Relaxed point defects in Al2CS (R-3m)

Each is one defect in a periodic cell, named by the atoms that it adds and removes. Nearby atoms may have rearranged, and its site needn't be the most stable one. Unless it was free, the lattice is the bulk crystal's, which may come from another functional.

One S vacancy (Al36C18S17, charge -2), relaxed in r2SCAN+rVV10:
71
Lattice="-10.4771 0 0 -5.2386 9.0734 0 -1.7462 -1.0082 -11.6766" pbc="T T T"
Al -10.467 -0.007 -10.769
Al -3.484 -0.013 -10.789
Al -12.21 3.02 -10.789
Al -8.749 3.019 -10.761
Al -10.453 6.03 -10.812
Al -6.992 6.061 -10.751
Al -6.974 -0.043 -10.728
Al -5.239 3.016 -10.735
Al -13.927 6.058 -10.717
C -12.212 0.999 -10.469
C -8.718 0.996 -10.45
C -10.471 4.001 -10.522
C -6.988 4.028 -10.463
C -12.185 7.033 -10.475
C -8.708 7.057 -10.512
C -5.228 0.991 -10.448
C -13.956 4.021 -10.449
C -15.701 7.048 -10.446
Al -10.7 4.324 -8.58
Al -9.12 7.188 -8.574
Al -5.251 0.899 -8.505
Al -12.217 1.025 -8.542
Al -8.733 1.032 -8.515
Al -13.95 4.062 -8.509
Al -7.058 4.073 -8.535
Al -11.71 6.848 -8.52
Al -15.734 7.051 -8.51
S -8.867 3.127 -7.556
S -7.159 6.121 -7.559
S -10.485 0.012 -7.474
S -7.029 -0.023 -7.469
S -12.252 2.994 -7.469
S -5.297 3.037 -7.533
S -13.93 6.087 -7.513
S -3.434 0.099 -7.427
S -10.463 2.005 -4.218
S -6.981 2.004 -4.222
S -3.489 2.014 -4.214
S -12.222 5.034 -4.225
S -8.727 5.026 -4.238
S -5.227 5.032 -4.226
S -13.957 8.059 -4.217
S -10.472 8.051 -4.231
S -6.968 8.06 -4.229
Al -8.719 7.047 -3.156
Al -8.72 0.997 -3.123
Al -5.234 0.998 -3.131
Al -1.742 1.005 -3.14
Al -10.478 4.027 -3.143
Al -6.973 4.022 -3.141
Al -3.49 4.028 -3.118
Al -12.216 7.049 -3.125
Al -5.224 7.047 -3.134
C -8.718 7.049 -1.254
C -8.722 1.001 -1.21
C -5.236 1.003 -1.22
C -1.744 1.017 -1.231
C -10.488 4.026 -1.234
C -6.974 4.023 -1.232
C -3.493 4.031 -1.204
C -12.217 7.053 -1.213
C -5.224 7.052 -1.225
Al -10.469 2.011 -0.878
Al -6.964 2.01 -0.861
Al -3.496 2.01 -0.858
Al -12.224 5.042 -0.854
Al -8.725 5.025 -0.892
Al -5.236 5.037 -0.86
Al -13.955 8.045 -0.855
Al -10.459 8.053 -0.86
Al -6.971 8.063 -0.888

One C vacancy (Al36C17S18, charge -4), loosely relaxed in r2SCAN+rVV10:
71
Lattice="-10.4771 0 0 -5.2386 9.0734 0 -1.7462 -1.0082 -11.6766" pbc="T T T"
Al -10.493 -0.007 -10.772
Al -6.965 -0.012 -10.777
Al -8.733 3.044 -10.771
Al -3.496 -0.169 -10.702
Al -12.21 3.018 -10.74
Al -5.249 3.02 -10.741
Al -13.971 6.061 -10.748
Al -10.334 6.135 -10.7
Al -7.144 6.136 -10.69
C -12.215 1.019 -10.481
C -8.724 1.003 -10.48
C -5.229 1.023 -10.486
C -13.962 4.03 -10.47
C -10.485 4.021 -10.482
C -6.971 4.023 -10.477
C -15.703 7.045 -10.483
C -12.236 7.04 -10.494
Al -8.75 7.065 -8.937
Al -12.338 0.874 -8.556
Al -5.098 0.856 -8.56
Al -8.721 1.009 -8.567
Al -10.409 4.214 -8.556
Al -15.857 7.01 -8.551
Al -12.006 7.015 -8.565
Al -13.958 4.029 -8.542
Al -7.022 4.197 -8.549
S -12.181 3.005 -7.599
S -5.259 2.994 -7.597
S -13.943 6.089 -7.599
S -10.477 -0.01 -7.525
S -6.964 -0.01 -7.532
S -8.72 3.039 -7.52
S -3.472 0.121 -7.187
S -10.579 5.971 -7.168
S -6.861 5.991 -7.204
S -10.46 2.019 -4.251
S -6.982 8.066 -4.264
S -6.986 2.014 -4.197
S -3.512 2.034 -4.223
S -12.241 5.036 -4.209
S -8.725 5.012 -4.244
S -5.237 5.022 -4.219
S -13.967 8.075 -4.239
S -10.499 8.08 -4.238
Al -1.749 1.018 -3.17
Al -8.743 7.049 -3.186
Al -5.244 7.053 -3.156
Al -8.742 1.004 -3.121
Al -5.23 1.006 -3.119
Al -10.485 4.034 -3.131
Al -6.986 4.042 -3.117
Al -3.501 4.035 -3.101
Al -12.229 7.056 -3.127
C -1.75 1.033 -1.271
C -8.762 7.047 -1.289
C -5.248 7.062 -1.254
C -8.744 1.01 -1.217
C -5.237 1.01 -1.216
C -10.491 4.039 -1.225
C -6.992 4.045 -1.213
C -3.499 4.045 -1.202
C -12.239 7.057 -1.224
Al -6.985 2.018 -0.867
Al -12.225 5.04 -0.854
Al -10.465 8.035 -0.854
Al -7.009 8.068 -0.916
Al -10.512 2.018 -0.845
Al -3.461 2.021 -0.845
Al -8.751 5.07 -0.848
Al -5.229 5.074 -0.838
Al -13.997 8.038 -0.843

One C vacancy (Al36C17S18, charge -2), relaxed in r2SCAN+rVV10:
71
Lattice="-10.4771 0 0 -5.2386 9.0734 0 -1.7462 -1.0082 -11.6766" pbc="T T T"
Al -7.034 6.067 -10.858
Al -10.475 0.009 -10.789
Al -6.959 -0.013 -10.751
Al -12.221 3.02 -10.751
Al -8.739 3.015 -10.788
Al -5.241 3.024 -10.78
Al -13.964 6.049 -10.783
Al -3.421 -0.061 -10.675
Al -10.371 6.008 -10.668
C -12.178 1.044 -10.456
C -8.712 0.993 -10.467
C -13.97 4.032 -10.462
C -10.489 3.967 -10.457
C -6.987 4.027 -10.508
C -15.716 7.055 -10.512
C -5.224 1.025 -10.45
C -12.22 7.035 -10.449
Al -8.999 7.212 -8.84
Al -8.747 1.019 -8.55
Al -7.038 4.087 -8.597
Al -15.789 7.077 -8.6
Al -12.335 0.949 -8.524
Al -5.17 0.961 -8.514
Al -13.99 4.044 -8.537
Al -10.474 4.171 -8.524
Al -12.148 7.022 -8.51
S -7.175 6.163 -7.715
S -10.507 0.003 -7.503
S -7.003 0.012 -7.493
S -12.235 3.035 -7.527
S -8.749 3.052 -7.5
S -5.305 3.076 -7.52
S -14.05 6.082 -7.521
S -3.529 0.145 -7.206
S -10.627 6.014 -7.197
S -5.232 4.998 -4.253
S -13.925 8.074 -4.253
S -10.463 2.006 -4.217
S -6.956 1.998 -4.202
S -3.474 2.004 -4.192
S -12.225 5.032 -4.21
S -8.714 5.034 -4.21
S -10.445 8.06 -4.195
S -6.965 8.053 -4.226
Al -5.19 7.028 -3.205
Al -8.718 1.004 -3.136
Al -5.21 0.994 -3.104
Al -1.727 0.993 -3.115
Al -10.476 4.03 -3.134
Al -6.977 4.02 -3.134
Al -3.48 4.018 -3.122
Al -8.702 7.048 -3.111
Al -12.198 7.05 -3.133
C -5.166 7.016 -1.305
C -8.722 1.013 -1.225
C -5.213 0.995 -1.193
C -1.723 0.981 -1.193
C -10.483 4.036 -1.222
C -6.984 4.022 -1.223
C -3.478 4.015 -1.213
C -12.193 7.055 -1.221
C -8.689 7.053 -1.189
Al -6.961 2.001 -0.872
Al -12.215 5.034 -0.874
Al -5.221 5.019 -0.897
Al -6.904 8.022 -0.922
Al -13.941 8.057 -0.9
Al -10.476 2.021 -0.849
Al -3.452 1.994 -0.832
Al -8.734 5.036 -0.848
Al -10.428 8.041 -0.831

One C vacancy (Al36C17S18, charge -3, atomic moments summing to 0.4 μB), relaxed in r2SCAN+rVV10:
71
Lattice="-10.4771 0 0 -5.2386 9.0734 0 -1.7462 -1.0082 -11.6766" pbc="T T T"
Al -10.487 0.001 -10.78
Al -6.953 -0.016 -10.761
Al -12.214 3.017 -10.751
Al -8.737 3.028 -10.781
Al -5.244 3.021 -10.759
Al -13.966 6.053 -10.763
Al -7.141 6.124 -10.778
Al -3.443 -0.154 -10.695
Al -10.304 6.069 -10.699
C -12.201 1.027 -10.473
C -8.714 0.994 -10.472
C -5.212 1.011 -10.46
C -13.965 4.03 -10.465
C -10.486 3.995 -10.478
C -6.982 4.031 -10.485
C -15.72 7.048 -10.487
C -12.205 7.032 -10.46
Al -8.812 7.093 -8.851
Al -8.731 1.014 -8.559
Al -7.02 4.133 -8.567
Al -10.433 4.201 -8.554
Al -15.813 7.039 -8.567
Al -12.332 0.917 -8.546
Al -5.137 0.927 -8.529
Al -13.966 4.032 -8.54
Al -12.1 7.018 -8.527
S -12.196 3.025 -7.563
S -10.49 -0.001 -7.513
S -6.981 0.004 -7.505
S -8.735 3.046 -7.51
S -5.272 3.039 -7.543
S -13.995 6.076 -7.542
S -7.021 6.078 -7.419
S -3.5 0.129 -7.211
S -10.591 6.011 -7.2
S -6.98 8.063 -4.257
S -10.457 2.016 -4.247
S -6.972 2.006 -4.193
S -3.506 2.026 -4.217
S -12.239 5.038 -4.207
S -8.724 5.017 -4.237
S -5.24 5.014 -4.238
S -13.951 8.075 -4.243
S -10.484 8.074 -4.22
Al -1.741 1.017 -3.162
Al -8.732 7.045 -3.165
Al -5.227 7.046 -3.179
Al -8.735 1.004 -3.127
Al -5.22 0.999 -3.107
Al -10.484 4.031 -3.136
Al -6.985 4.033 -3.126
Al -3.497 4.029 -3.109
Al -12.22 7.057 -3.123
C -1.737 1.024 -1.257
C -8.737 7.041 -1.26
C -5.219 7.045 -1.278
C -8.735 1.009 -1.218
C -5.221 0.999 -1.198
C -10.489 4.037 -1.226
C -6.988 4.032 -1.218
C -3.494 4.033 -1.203
C -12.219 7.059 -1.214
Al -10.498 2.02 -0.853
Al -6.972 2.007 -0.868
Al -12.221 5.037 -0.864
Al -8.746 5.052 -0.856
Al -5.228 5.056 -0.863
Al -13.98 8.043 -0.864
Al -6.978 8.061 -0.939
Al -3.449 2.007 -0.838
Al -10.441 8.032 -0.84

One Al vacancy (Al35C18S18, charge -3), loosely relaxed in r2SCAN+rVV10:
71
Lattice="-10.4771 0 0 -5.2386 9.0734 0 -1.7462 -1.0082 -11.6766" pbc="T T T"
Al -10.489 -0.005 -10.773
Al -6.977 -0.002 -10.774
Al -12.21 3.018 -10.764
Al -8.731 3.042 -10.773
Al -5.251 3.018 -10.764
Al -13.969 6.065 -10.764
Al -3.494 -0.102 -10.657
Al -10.391 6.103 -10.664
Al -7.071 6.1 -10.673
C -8.727 7.053 -10.625
C -12.223 1.004 -10.462
C -8.73 1.008 -10.471
C -5.236 1.005 -10.461
C -13.965 4.031 -10.453
C -10.474 4.035 -10.462
C -6.98 4.034 -10.46
C -15.713 7.054 -10.459
C -12.22 7.057 -10.461
Al -12.292 0.965 -8.525
Al -8.732 1.013 -8.549
Al -5.172 0.968 -8.525
Al -13.967 4.033 -8.525
Al -10.472 4.12 -8.524
Al -6.98 4.117 -8.523
Al -15.784 7.015 -8.522
Al -12.153 7.023 -8.524
S -3.496 -0.033 -7.553
S -10.472 0.003 -7.5
S -6.993 0.009 -7.497
S -12.213 3.021 -7.505
S -8.728 3.026 -7.499
S -5.244 3.017 -7.501
S -13.964 6.06 -7.499
S -10.456 6.068 -7.54
S -6.991 6.055 -7.518
S -6.985 8.065 -4.272
S -10.463 2.026 -4.238
S -6.989 2.018 -4.19
S -3.511 2.026 -4.238
S -12.226 5.039 -4.198
S -8.733 5.021 -4.243
S -5.239 5.021 -4.234
S -13.956 8.076 -4.235
S -10.497 8.077 -4.242
Al -1.752 1.011 -3.174
Al -8.74 7.055 -3.18
Al -5.239 7.055 -3.171
Al -8.745 1.005 -3.121
Al -5.232 1.002 -3.124
Al -10.471 4.032 -3.119
Al -6.99 4.049 -3.123
Al -3.501 4.028 -3.115
Al -12.222 7.065 -3.121
C -1.754 1.036 -1.279
C -8.759 7.052 -1.283
C -5.223 7.05 -1.275
C -8.745 1.009 -1.212
C -5.239 1.011 -1.214
C -10.482 4.037 -1.209
C -6.99 4.048 -1.213
C -3.497 4.038 -1.206
C -12.228 7.062 -1.21
Al -10.518 2.004 -0.856
Al -6.988 2.02 -0.872
Al -3.459 2.005 -0.856
Al -12.223 5.042 -0.863
Al -8.739 5.082 -0.857
Al -5.231 5.078 -0.858
Al -13.997 8.041 -0.858
Al -10.451 8.044 -0.859
Al -6.988 8.067 -0.904

One Al vacancy (Al35C18S18, charge -2, atomic moments summing to 0.5 μB), loosely relaxed in r2SCAN+rVV10:
71
Lattice="-10.4771 0 0 -5.2386 9.0734 0 -1.7462 -1.0082 -11.6766" pbc="T T T"
Al -10.482 0.001 -10.771
Al -6.986 0.002 -10.776
Al -12.217 3.022 -10.772
Al -8.733 3.03 -10.771
Al -5.247 3.022 -10.772
Al -13.97 6.059 -10.772
Al -7.017 6.068 -10.66
Al -3.495 -0.038 -10.646
Al -10.444 6.071 -10.648
C -8.726 7.054 -10.568
C -12.212 1.014 -10.466
C -8.73 1.007 -10.461
C -5.248 1.013 -10.468
C -13.967 4.031 -10.45
C -10.477 4.02 -10.466
C -6.981 4.02 -10.46
C -15.703 7.059 -10.46
C -12.232 7.062 -10.467
Al -12.268 0.981 -8.531
Al -8.732 1.011 -8.537
Al -5.195 0.981 -8.533
Al -13.966 4.031 -8.521
Al -10.475 4.087 -8.531
Al -6.978 4.087 -8.523
Al -15.757 7.026 -8.522
Al -12.177 7.035 -8.532
S -3.495 -0.095 -7.693
S -10.402 6.097 -7.681
S -7.02 6.072 -7.618
S -10.474 0.004 -7.486
S -6.99 0.006 -7.485
S -12.214 3.02 -7.486
S -8.73 3.023 -7.488
S -5.238 3.012 -7.483
S -13.957 6.057 -7.481
S -10.472 2.021 -4.22
S -6.989 2.018 -4.194
S -3.501 2.02 -4.224
S -12.225 5.042 -4.205
S -8.733 5.034 -4.227
S -5.242 5.035 -4.219
S -13.967 8.07 -4.217
S -10.487 8.07 -4.229
S -6.986 8.067 -4.238
Al -1.751 1.015 -3.15
Al -8.74 7.056 -3.156
Al -8.74 1.008 -3.12
Al -5.237 1.004 -3.127
Al -10.475 4.036 -3.126
Al -6.991 4.043 -3.124
Al -3.498 4.033 -3.125
Al -12.223 7.063 -3.126
Al -5.241 7.057 -3.146
C -8.742 1.012 -1.211
C -5.242 1.012 -1.216
C -1.753 1.017 -1.237
C -10.486 4.041 -1.215
C -6.991 4.043 -1.213
C -3.496 4.041 -1.213
C -12.23 7.06 -1.214
C -8.739 7.062 -1.24
C -5.245 7.063 -1.233
Al -10.5 2.011 -0.855
Al -6.988 2.02 -0.87
Al -3.477 2.011 -0.857
Al -12.225 5.044 -0.867
Al -8.735 5.065 -0.856
Al -5.239 5.062 -0.855
Al -13.987 8.056 -0.855
Al -10.463 8.056 -0.858
Al -6.991 8.071 -0.949

One interstitial S atom (Al36C18S19, charge -2), loosely relaxed in r2SCAN+rVV10:
73
Lattice="-10.4771 0 0 -5.2386 9.0734 0 -1.7462 -1.0082 -11.6766" pbc="T T T"
Al -10.467 0.006 -10.79
Al -6.99 0 -10.81
Al -12.216 3.031 -10.817
Al -8.73 3.023 -10.806
Al -5.234 3.025 -10.801
Al -13.961 6.051 -10.818
Al -10.465 6.056 -10.784
Al -3.494 -0.018 -10.722
Al -6.998 6.057 -10.724
C -12.194 1.012 -10.483
C -8.73 1.004 -10.458
C -5.255 1.016 -10.485
C -10.469 4.023 -10.523
C -6.976 4.01 -10.481
C -15.691 7.074 -10.486
C -12.223 7.062 -10.527
C -13.963 4.029 -10.448
C -8.735 7.047 -10.34
Al -12.207 1.051 -8.585
Al -5.254 1.055 -8.588
Al -10.507 4.023 -8.618
Al -6.942 4.014 -8.582
Al -15.669 7.044 -8.587
Al -12.257 7.042 -8.625
Al -8.732 1.013 -8.542
Al -13.963 4.034 -8.53
Al -8.742 7.054 -8.271
S -3.496 0.19 -7.599
S -10.652 5.963 -7.592
S -6.822 5.969 -7.58
S -10.485 -0.004 -7.494
S -6.979 -0.009 -7.51
S -12.201 3.026 -7.474
S -8.733 3.049 -7.513
S -5.241 3.023 -7.46
S -13.957 6.065 -7.482
S -8.742 7.04 -5.841
S -10.495 2.015 -4.2
S -6.978 2.02 -4.214
S -3.486 1.995 -4.16
S -12.211 5.048 -4.181
S -5.239 5.052 -4.163
S -13.977 8.053 -4.192
S -8.722 4.849 -4.068
S -10.632 8.15 -4.094
S -6.816 8.149 -4.093
Al -8.719 7.059 -3.397
Al -8.732 1.01 -3.143
Al -5.277 1.031 -3.09
Al -1.714 1.015 -3.058
Al -10.491 3.99 -3.088
Al -6.963 3.986 -3.084
Al -3.486 4.031 -3.131
Al -12.264 7.073 -3.089
Al -5.206 7.077 -3.053
C -8.724 7.068 -1.333
C -8.733 1.014 -1.225
C -5.242 1.034 -1.192
C -1.751 1.017 -1.153
C -10.504 4.029 -1.19
C -6.962 4.026 -1.187
C -3.489 4.039 -1.215
C -12.244 7.043 -1.191
C -5.237 7.056 -1.149
Al -8.725 5.059 -0.952
Al -10.482 2.01 -0.858
Al -6.984 2.018 -0.871
Al -3.488 2.02 -0.868
Al -12.23 5.037 -0.884
Al -5.228 5.044 -0.864
Al -13.975 8.065 -0.859
Al -10.46 8.059 -0.949
Al -6.995 8.057 -0.885

One interstitial S atom (Al36C18S19, charge -1, atomic moments summing to 0.6 μB), relaxed in r2SCAN+rVV10:
73
Lattice="-10.4771 0 0 -5.2386 9.0734 0 -1.7462 -1.0082 -11.6766" pbc="T T T"
Al -10.472 0.006 -10.79
Al -6.993 -0.001 -10.814
Al -12.219 3.031 -10.812
Al -8.728 3.02 -10.798
Al -5.237 3.032 -10.799
Al -13.967 6.049 -10.812
Al -10.471 6.052 -10.784
Al -3.501 -0.004 -10.74
Al -6.998 6.06 -10.744
C -12.202 1.013 -10.48
C -8.731 1.001 -10.455
C -5.263 1.021 -10.493
C -13.966 4.032 -10.453
C -10.47 4.021 -10.506
C -6.979 4.023 -10.46
C -15.7 7.069 -10.47
C -12.23 7.062 -10.522
C -8.738 7.055 -10.383
Al -12.214 1.06 -8.582
Al -5.298 1.078 -8.596
Al -10.514 4.017 -8.603
Al -6.984 4.026 -8.556
Al -15.699 7.074 -8.565
Al -12.298 7.069 -8.622
Al -8.75 1.02 -8.538
Al -13.979 4.043 -8.535
Al -8.786 7.086 -8.386
S -3.534 0.196 -7.624
S -10.666 5.994 -7.616
S -10.505 0.014 -7.473
S -7.003 0.004 -7.498
S -12.226 3.038 -7.469
S -5.263 3.048 -7.459
S -8.758 3.052 -7.486
S -6.91 6.021 -7.538
S -13.992 6.07 -7.476
S -8.719 7.044 -5.85
S -10.472 2.004 -4.206
S -6.957 1.994 -4.216
S -3.462 1.992 -4.187
S -12.192 5.028 -4.202
S -5.219 5.039 -4.176
S -13.943 8.046 -4.198
S -10.539 8.091 -4.142
S -6.799 8.122 -4.06
S -8.688 4.848 -4.045
Al -8.672 7.028 -3.28
Al -8.718 1 -3.139
Al -5.235 1.014 -3.119
Al -1.706 1.025 -3.07
Al -10.485 3.981 -3.091
Al -6.922 3.964 -3.076
Al -3.471 4.024 -3.136
Al -12.232 7.043 -3.111
Al -5.163 7.048 -3.053
C -8.72 7.06 -1.287
C -8.732 1.011 -1.221
C -5.241 1.019 -1.215
C -1.75 1.02 -1.166
C -10.496 4.029 -1.193
C -6.957 4.022 -1.18
C -3.489 4.042 -1.219
C -12.234 7.047 -1.206
C -5.23 7.054 -1.152
Al -10.479 2.011 -0.861
Al -6.983 2.011 -0.875
Al -3.492 2.022 -0.876
Al -12.225 5.036 -0.884
Al -8.72 5.045 -0.932
Al -5.227 5.044 -0.86
Al -13.969 8.067 -0.864
Al -10.46 8.056 -0.928
Al -6.988 8.064 -0.885

One interstitial C atom (Al36C19S18, charge +2), loosely relaxed in r2SCAN+rVV10:
73
Lattice="-10.4771 0 0 -5.2386 9.0734 0 -1.7462 -1.0082 -11.6766" pbc="T T T"
Al -3.499 0.222 -10.88
Al -10.671 5.945 -10.879
Al -6.808 5.949 -10.897
Al -10.483 0.01 -10.8
Al -6.995 0.008 -10.794
Al -12.239 3.035 -10.798
Al -8.741 3.027 -10.799
Al -5.246 3.036 -10.798
Al -13.981 6.052 -10.798
C -8.715 7.047 -10.773
C -12.224 1.013 -10.451
C -8.736 1.011 -10.47
C -5.247 1.012 -10.451
C -13.976 4.037 -10.478
C -10.481 4.031 -10.452
C -6.998 4.034 -10.459
C -15.722 7.068 -10.46
C -12.231 7.064 -10.453
C -8.791 7.103 -9.52
Al -13.982 4.044 -8.551
Al -12.226 1.019 -8.512
Al -8.739 1.016 -8.545
Al -5.253 1.022 -8.511
Al -10.483 4.036 -8.513
Al -7.009 4.045 -8.521
Al -15.733 7.077 -8.523
Al -12.239 7.067 -8.514
Al -8.78 7.092 -7.593
S -10.486 0.011 -7.46
S -6.995 0.009 -7.464
S -12.241 3.04 -7.475
S -8.742 3.031 -7.461
S -5.255 3.048 -7.483
S -13.993 6.059 -7.482
S -6.885 5.998 -7.277
S -3.501 0.195 -7.232
S -10.644 5.967 -7.239
S -6.992 2.02 -4.253
S -10.482 2.026 -4.241
S -3.504 2.032 -4.22
S -12.239 5.042 -4.225
S -8.742 5.042 -4.229
S -5.242 5.034 -4.235
S -13.969 8.075 -4.248
S -10.489 8.072 -4.226
S -6.995 8.071 -4.161
Al -8.731 1.02 -3.174
Al -5.257 1.026 -3.166
Al -1.753 1.06 -3.176
Al -10.499 4.039 -3.166
Al -6.989 4.024 -3.171
Al -3.499 4.044 -3.155
Al -8.774 7.042 -3.165
Al -5.204 7.039 -3.189
Al -12.239 7.054 -3.166
C -5.221 7.05 -1.253
C -8.734 1.023 -1.242
C -5.258 1.021 -1.236
C -1.755 1.041 -1.237
C -10.486 4.039 -1.236
C -6.998 4.03 -1.241
C -3.508 4.038 -1.229
C -12.233 7.071 -1.238
C -8.762 7.053 -1.232
Al -6.984 8.067 -1.118
Al -10.444 2.035 -0.944
Al -6.993 2.021 -0.903
Al -3.539 2.033 -0.938
Al -12.233 5.047 -0.905
Al -8.731 5.003 -0.941
Al -5.257 5.005 -0.947
Al -13.946 8.1 -0.948
Al -10.515 8.099 -0.937

One interstitial C atom (Al36C19S18, charge +4), relaxed in r2SCAN+rVV10:
73
Lattice="-10.4771 0 0 -5.2386 9.0734 0 -1.7462 -1.0082 -11.6766" pbc="T T T"
Al -10.313 0.1 -10.871
Al -3.643 0.094 -10.867
Al -12.222 3.213 -10.857
Al -10.648 5.949 -10.856
Al -6.983 5.863 -10.868
Al -13.824 5.965 -10.854
Al -6.982 0.039 -10.822
Al -8.698 3.008 -10.823
Al -5.269 3.006 -10.821
C -8.68 1.037 -10.457
C -5.275 1.031 -10.458
C -13.994 4.018 -10.478
C -10.444 4.011 -10.478
C -6.983 3.978 -10.458
C -12.225 7.088 -10.479
C -12.218 0.5 -10.318
C -16.135 7.306 -10.323
C -8.282 7.318 -10.317
C -6.969 8.061 -10.261
Al -8.711 1.021 -8.509
Al -5.248 1.017 -8.511
Al -14.006 4.012 -8.535
Al -10.432 4.01 -8.534
Al -6.983 4.016 -8.511
Al -12.221 7.104 -8.537
Al -8.657 7.1 -8.351
Al -12.22 0.93 -8.348
Al -15.779 7.099 -8.348
S -12.219 3.024 -7.538
S -13.97 6.054 -7.535
S -10.469 6.054 -7.542
S -6.981 0.002 -7.448
S -8.727 3.028 -7.441
S -5.237 3.026 -7.45
S -10.426 0.032 -7.337
S -3.537 0.029 -7.34
S -6.982 5.995 -7.339
S -6.982 2.019 -4.271
S -3.49 2.02 -4.266
S -5.235 5.041 -4.27
S -10.479 2.024 -4.185
S -12.206 5.053 -4.193
S -8.747 5.051 -4.19
S -10.478 8.044 -4.181
S -13.969 8.064 -4.19
S -6.991 8.063 -4.186
Al -8.701 1.028 -3.189
Al -5.238 1.022 -3.209
Al -1.776 1.026 -3.185
Al -6.974 4.029 -3.212
Al -3.501 4.03 -3.206
Al -5.24 7.025 -3.185
Al -10.478 4.033 -3.144
Al -12.234 7.063 -3.14
Al -8.729 7.059 -3.14
C -5.24 1.031 -1.268
C -6.971 4.028 -1.27
C -3.508 4.028 -1.266
C -8.712 1.028 -1.235
C -1.767 1.023 -1.231
C -10.481 4.011 -1.18
C -5.243 7.037 -1.231
C -12.258 7.079 -1.178
C -8.711 7.075 -1.176
Al -10.476 1.978 -1.024
Al -6.937 2.046 -0.986
Al -3.534 2.043 -0.981
Al -12.279 5.013 -0.953
Al -8.674 5.008 -0.961
Al -5.238 4.988 -0.985
Al -14.007 8.09 -1.015
Al -10.481 8.131 -0.955
Al -6.95 8.087 -1.016

One interstitial C atom (Al36C19S18, charge -2), loosely relaxed in r2SCAN+rVV10:
73
Lattice="-10.4771 0 0 -5.2386 9.0734 0 -1.7462 -1.0082 -11.6766" pbc="T T T"
Al -10.482 0.002 -10.797
Al -6.996 -0.008 -10.804
Al -3.485 -0.02 -10.784
Al -12.204 3.028 -10.788
Al -8.746 3.023 -10.777
Al -5.235 3.024 -10.774
Al -13.971 6.063 -10.811
Al -6.993 6.066 -10.784
C -12.224 1.006 -10.467
C -8.733 0.997 -10.48
C -5.236 0.997 -10.459
C -13.961 4.037 -10.462
C -10.472 3.986 -10.481
C -6.977 4.032 -10.465
Al -10.478 6.048 -10.533
C -15.71 7.06 -10.49
C -12.265 7.078 -10.521
C -8.689 7.072 -10.478
Al -8.725 1.016 -8.564
Al -15.722 7.048 -8.57
Al -12.212 7.049 -8.589
Al -12.244 1.019 -8.544
Al -5.247 0.98 -8.537
Al -6.991 4.04 -8.544
Al -13.948 4.054 -8.54
Al -10.499 4.212 -8.517
Al -8.899 6.981 -8.51
C -10.615 6.124 -8.261
S -10.485 0.005 -7.503
S -7.008 -0.001 -7.479
S -3.507 -0.015 -7.482
S -12.216 3.043 -7.479
S -8.742 3.021 -7.534
S -5.234 3.024 -7.493
S -13.982 6.07 -7.485
S -6.985 6.063 -7.535
S -10.065 5.818 -6.535
S -10.479 2.018 -4.222
S -6.982 2.019 -4.211
S -3.492 2.019 -4.21
S -12.242 5.029 -4.189
S -5.232 5.032 -4.209
S -13.977 8.07 -4.222
S -10.486 8.09 -4.206
S -6.981 8.066 -4.244
S -8.691 5.009 -4.144
Al -8.736 1.015 -3.142
Al -5.24 1.008 -3.125
Al -1.748 0.998 -3.137
Al -10.476 4.037 -3.129
Al -6.963 4.025 -3.099
Al -3.493 4.032 -3.109
Al -12.222 7.059 -3.146
Al -8.732 7.061 -3.149
Al -5.251 7.056 -3.139
C -8.742 1.018 -1.228
C -5.241 1.026 -1.22
C -1.756 1.012 -1.225
C -10.489 4.039 -1.218
C -6.976 4.038 -1.2
C -3.498 4.032 -1.198
C -12.237 7.056 -1.236
C -8.739 7.066 -1.243
C -5.249 7.054 -1.23
Al -10.49 2.023 -0.884
Al -6.984 2.023 -0.882
Al -3.492 2.014 -0.876
Al -12.223 5.041 -0.882
Al -5.238 5.042 -0.867
Al -8.726 5.08 -0.853
Al -13.979 8.062 -0.898
Al -10.451 8.052 -0.873
Al -7.022 8.043 -0.846

One interstitial C atom (Al36C19S18, charge -4), loosely relaxed in r2SCAN+rVV10:
73
Lattice="-10.4771 0 0 -5.2386 9.0734 0 -1.7462 -1.0082 -11.6766" pbc="T T T"
Al -10.457 -0.01 -10.766
Al -6.96 -0.025 -10.828
Al -3.471 -0.02 -10.758
Al -8.721 3 -10.831
Al -5.228 3.017 -10.8
Al -13.932 6.029 -10.768
Al -10.42 6.038 -10.768
Al -6.965 6.048 -10.755
Al -12.182 2.964 -10.742
C -8.693 0.993 -10.499
C -5.23 1.001 -10.467
C -6.976 4.001 -10.486
C -13.936 3.996 -10.429
C -10.443 4.008 -10.44
C -15.664 7.035 -10.42
C -12.185 7.032 -10.436
C -12.203 0.956 -10.329
C -8.695 7.055 -10.332
Al -8.669 0.994 -8.599
Al -5.312 1.055 -8.578
Al -6.98 3.999 -8.597
Al -13.915 3.937 -8.505
Al -10.428 4.022 -8.524
Al -15.623 7.012 -8.501
Al -12.148 7.036 -8.524
Al -8.539 7.07 -8.365
Al -12.211 0.781 -8.344
S -10.238 -0.047 -7.469
S -6.989 -0.014 -7.495
S -12.125 2.967 -7.46
S -8.689 2.997 -7.474
S -5.288 3.087 -7.492
S -6.819 5.876 -7.47
S -13.862 5.975 -7.451
S -10.408 6.045 -7.432
C -2.684 -0.578 -7.178
S -3.86 0.743 -7.021
S -7.292 8.169 -5.411
S -10.638 7.979 -4.319
S -3.496 2.231 -4.249
S -10.549 1.951 -4.086
S -6.926 1.966 -4.076
S -12.222 5.045 -4.136
S -8.741 5.106 -4.091
S -5.292 5.161 -4.11
S -14.083 8.043 -4.096
Al -2.034 0.63 -3.187
Al -8.533 7.503 -3.212
Al -4.816 0.761 -3.125
Al -8.739 1.012 -3.118
Al -10.464 4 -3.105
Al -7.004 4.025 -3.145
Al -3.531 4.096 -3.099
Al -12.255 7.072 -3.106
Al -5.568 7.25 -3.072
C -8.722 0.991 -1.179
C -5.209 0.978 -1.21
C -1.726 1.005 -1.171
C -10.46 4.002 -1.167
C -6.974 4.024 -1.215
C -3.477 4.042 -1.184
C -12.2 7.039 -1.179
C -8.699 7.042 -1.189
C -5.208 7.053 -1.127
Al -6.946 1.986 -0.951
Al -10.483 1.97 -0.898
Al -3.451 1.995 -0.901
Al -12.189 5.016 -0.861
Al -8.716 5.057 -0.919
Al -5.229 5.059 -0.893
Al -13.957 8.037 -0.867
Al -10.418 8.027 -0.882
Al -6.961 8.067 -0.892
